Relaxed structures from a DFT study of these cases:
- an inhibitor layer of (dimethylamino)dimethyl(3,3,3-trifluoropropyl)silane (bound by SiMe2(C2H4CF3)(NMe2) + H* → SiC5H10F3* + C2H7N) on amorphous SiO2 with 4.1 OH per nm²
- a full inhibitor layer of (dimethylamino)dimethyl(3,3,3-trifluoropropyl)silane (bound by SiMe2(C2H4CF3)(NMe2) + H* → SiC5H10F3* + C2H7N) on amorphous SiO2 with 4.1 OH per nm²

They can include metastable forms and reference structures, such as a clean host or a free molecule. Learned potentials proposed many of the starting structures, and made any amorphous part.

A slab (C10F6H30O60Si31), relaxed in r2SCAN+rVV10 with the first 34 atoms held:
137
Lattice="12.0481 0 0 -0.1842 12.0409 0 0 0 30" pbc="T T F"
H 6.495 8.504 6
H 1.397 2.37 6.221
H 5.891 4.253 6.189
H 11.44 11.547 6.235
O 0.269 11.591 6.618
O 0.771 2.226 6.933
O 8.161 3.645 7.092
H 10.633 4.226 7.212
Si 6.606 3.958 7.436
Si 6.571 8.685 7.449
Si 0.771 0.764 7.654
O 7.192 10.182 7.744
H 2.94 4.14 7.884
Si 9.444 3.98 8.027
O 5.941 2.668 8.148
O 7.549 7.546 8.092
O 5.076 8.57 8.086
O 2.237 0.405 8.21
O 6.488 5.182 8.481
O 9.145 0.083 8.704
O 11.695 0.874 8.784
O 9.067 5.368 8.81
O 3.884 10.753 8.875
O 9.703 2.679 8.951
Si 7.654 6.183 8.968
Si 7.948 10.878 9.001
Si 3.326 0.06 9.346
Si 10.2 1.178 9.301
Si 4.285 9.267 9.312
O 8.806 9.659 9.647
O 2.968 8.441 9.835
O 6.863 11.426 10.101
O 5.329 9.28 10.562
O 2.308 11.819 10.685
Si 3.015 4.3 9.329
O 3.029 5.896 9.461
O 4.471 1.162 9.656
Si 5.362 2.512 9.664
O 4.379 3.742 9.989
O 1.797 3.618 10.154
O 7.311 6.457 10.52
Si 2.861 7.023 10.572
O 6.53 2.616 10.791
O 10.355 1.1 10.901
Si 9.178 9.473 11.221
O 1.415 6.798 11.274
O 11.721 3.295 11.548
O 10.658 10.011 11.497
O 4.133 7.037 11.59
O 9.035 3.175 11.744
Si 1.289 3.321 11.665
O 8.999 7.963 11.75
Si 7.091 11.503 11.707
Si 10.448 2.372 11.912
Si 4.972 8.403 11.922
O 7.97 0.864 12.035
Si 7.605 2.437 11.992
Si 7.661 7.067 11.967
Si 1.997 0.293 12.132
O 8.144 10.35 12.11
O 1.947 1.927 12.2
O 0.307 11.822 12.337
O 6.409 7.959 12.519
O 1.682 4.583 12.65
Si 1.164 6.132 12.732
O 5.843 11.364 12.726
Si 11.419 10.605 12.789
O 3.996 9.264 12.875
O 7.957 5.921 13.05
O 11.689 6.179 13.303
O 0.262 9.36 13.312
O 2.725 11.606 13.257
O 10.749 1.82 13.393
O 7.09 2.78 13.486
O 1.931 7.17 13.739
O 10.364 11.227 13.877
Si 3.366 10.291 13.963
Si 1.148 8.484 14.347
H 7.887 10.262 14.271
Si 5.938 11.337 14.385
Si 10.286 0.706 14.457
O 9.345 4.2 14.455
Si 8.59 5.635 14.507
O 8.741 0.989 14.797
Si 7.385 1.905 14.851
Si 11.28 6.527 14.858
O 9.685 6.792 14.891
O 2.283 9.491 14.888
O 7.128 10.346 14.859
O 4.546 10.749 14.946
O 6.219 0.791 14.957
F 3.096 1.97 14.999
F 4.601 3.536 14.985
H 10.12 4.103 15.022
H 5.53 8.016 14.964
H 2.21 4.417 15.13
H 4.577 6.527 15.078
O 0.062 7.839 15.379
O 7.435 5.592 15.634
C 3.607 2.982 15.724
C 5.118 7.28 15.657
O 11.221 0.943 15.765
O 11.648 5.252 15.771
H 7.316 3.789 16.008
C 2.57 4.012 16.078
O 7.364 2.832 16.161
H 4.404 7.806 16.296
H 0.953 2.612 16.379
H 11.12 0.347 16.509
H 3.094 4.815 16.603
Si 6.496 6.537 16.648
H 7.953 8.523 16.645
F 4.18 2.439 16.813
C 1.424 3.444 16.912
Si 0.109 4.718 17.267
C 7.584 7.835 17.408
H 10.242 3.163 17.495
H 5.285 4.558 17.453
H 1.605 6.65 17.681
H 1.81 3.041 17.855
C 5.825 5.37 17.948
H 8.445 7.398 17.92
C 10.67 3.974 18.091
H 7.025 8.428 18.137
H 9.895 4.733 18.228
C 0.784 6.167 18.216
H 7.555 4.111 18.344
H 0.014 6.925 18.38
H 5.084 5.928 18.533
C 6.871 4.769 18.884
H 10.909 3.572 19.078
H 1.158 5.852 19.193
H 7.464 5.541 19.381
F 5.525 2.917 19.499
C 6.259 3.938 19.978
F 7.205 3.405 20.78
F 5.441 4.667 20.771
